Relaxed surfaces of ZnTi2PtIr2 (C2/m)

Miller indices refer to the conventional cell with roughly a = 8.0 Å, b = 4.1 Å, c = 5.4 Å, beta = 100.0°. A slab's termination, or an adsorbate's site, needn't be the most stable one. Unless it was free, the lattice is the bulk crystal's, which may come from another functional.

A (310) slab (10 Ir, 5 Pt, 10 Ti and 5 Zn atoms), relaxed in PBEsol:
30
Lattice="5.3405 0 0 0.7933 7.2738 0 0 0 23.6591" pbc="T T F"
Zn 0.413 3.664 7.26
Ti 1.803 1.25 7.361
Ti 4.349 6.054 7.369
Ir 4.492 1.216 7.532
Pt 3.088 3.638 7.475
Ir 1.669 6.09 7.518
Pt 2.669 0.025 9.561
Ir 1.212 2.443 9.575
Ti 3.953 2.409 9.61
Ti 2.17 4.865 9.57
Ir 4.881 4.854 9.611
Zn 6.114 7.268 9.631
Ti 1.405 0.996 11.796
Ir 4.102 0.955 11.844
Pt 2.67 3.4 11.83
Zn 5.341 3.4 11.83
Ir 1.238 5.846 11.815
Ti 3.936 5.805 11.864
Ir 0.46 1.947 14.048
Ti 1.388 4.391 14.049
Zn 5.361 6.806 14.028
Ti 3.17 1.936 14.09
Ir 4.128 4.358 14.084
Pt 2.671 6.776 14.098
Ir 3.672 0.711 16.141
Ir 0.848 5.585 16.128
Pt 2.253 3.163 16.184
Ti 0.992 0.746 16.29
Ti 3.537 5.55 16.299
Zn 4.927 3.136 16.4

A (11-2) slab (10 Ir, 5 Pt, 10 Ti and 5 Zn atoms), relaxed in PBEsol:
30
Lattice="4.5342 0 0 -0.0366 8.5781 0 0 0 23.751" pbc="T T F"
Zn 0.285 8.561 7.246
Ti 0.342 5.778 7.354
Ti 0.333 2.741 7.523
Pt 2.607 4.27 7.525
Ir 2.581 1.354 7.577
Ir 2.58 7.136 7.623
Ir 0.388 4.338 9.531
Ti 2.755 0.094 9.609
Pt 0.392 7.176 9.627
Ir 0.483 1.406 9.71
Zn 2.728 2.871 9.685
Ti 2.665 5.671 9.686
Ti 0.905 2.997 11.757
Ir 3.126 7.199 11.817
Pt 3.183 1.462 11.876
Ir 3.203 4.303 11.934
Zn 0.898 5.751 11.876
Ti 0.89 8.505 11.994
Ir 1.349 1.518 14.041
Zn 3.638 0.053 14.066
Ti 3.611 2.83 14.142
Pt 1.403 4.326 14.124
Ti 3.664 5.832 14.065
Ir 1.408 7.165 14.22
Ir 3.75 4.366 16.128
Ti 1.499 0.184 16.228
Ir 3.785 1.57 16.174
Pt 3.723 7.232 16.226
Ti 1.454 5.724 16.397
Zn 1.51 2.941 16.505

A (001) slab (12 Ir, 6 Pt, 12 Ti and 6 Zn atoms), relaxed in PBEsol:
36
Lattice="4.0607 0 0 0 8.1085 0 0 0 30.412" pbc="T T F"
Zn 0 7.732 7.464
Ir 0 2.165 8.469
Ir 2.03 6.408 8.483
Ti 0 4.918 8.823
Ti 2.03 0.813 8.966
Pt 2.03 3.572 9.853
Pt 0 7.498 10.14
Ti 0 1.992 10.864
Ti 2.03 6.016 10.948
Ir 0 4.554 11.615
Ir 2.03 0.5 11.702
Zn 2.03 2.995 12.522
Zn 0 7.014 12.659
Ir 0 1.435 13.549
Ir 2.03 5.458 13.56
Ti 0 3.98 14.186
Ti 2.03 8.045 14.236
Pt 2.03 2.518 15.178
Pt 0 6.51 15.234
Ti 0 0.983 16.176
Ti 2.03 5.048 16.226
Ir 0 3.57 16.852
Ir 2.03 7.593 16.863
Zn 2.03 2.014 17.753
Zn 0 6.033 17.89
Ir 0 0.42 18.71
Ir 2.03 4.474 18.797
Ti 0 3.012 19.464
Ti 2.03 7.036 19.548
Pt 2.03 1.53 20.272
Pt 0 5.456 20.559
Ti 0 0.106 21.446
Ti 2.03 4.11 21.589
Ir 0 2.62 21.929
Ir 2.03 6.863 21.943
Zn 2.03 1.296 22.948

A (100) slab (8 Ir, 4 Pt, 8 Ti and 4 Zn atoms), relaxed in PBEsol with the first 8 atoms held:
24
Lattice="4.0607 0 0 0 5.3405 0 0 0 29.3265" pbc="T T F"
Ti 0 4.735 12.603
Ir 0 2.034 12.684
Ir 2.03 0.346 13.944
Ti 2.03 2.985 14.025
Zn 0 1.587 15.302
Pt 0 4.257 15.302
Ti 2.03 0.188 16.579
Ir 2.03 2.827 16.66
Zn 0 0.224 7.372
Pt 0 2.863 7.548
Ti 2.03 4.03 8.554
Ir 2.03 1.216 8.774
Ti 0 2.221 10.001
Ir 0 4.913 10.036
Zn 2.03 0.821 11.34
Pt 2.03 3.469 11.304
Ir 0 1.118 17.905
Ti 0 3.761 18.019
Zn 2.03 2.312 19.239
Pt 2.03 4.968 19.246
Ti 0 0.919 20.601
Ir 0 3.631 20.715
Ir 2.03 1.728 21.706
Ti 2.03 4.469 21.932
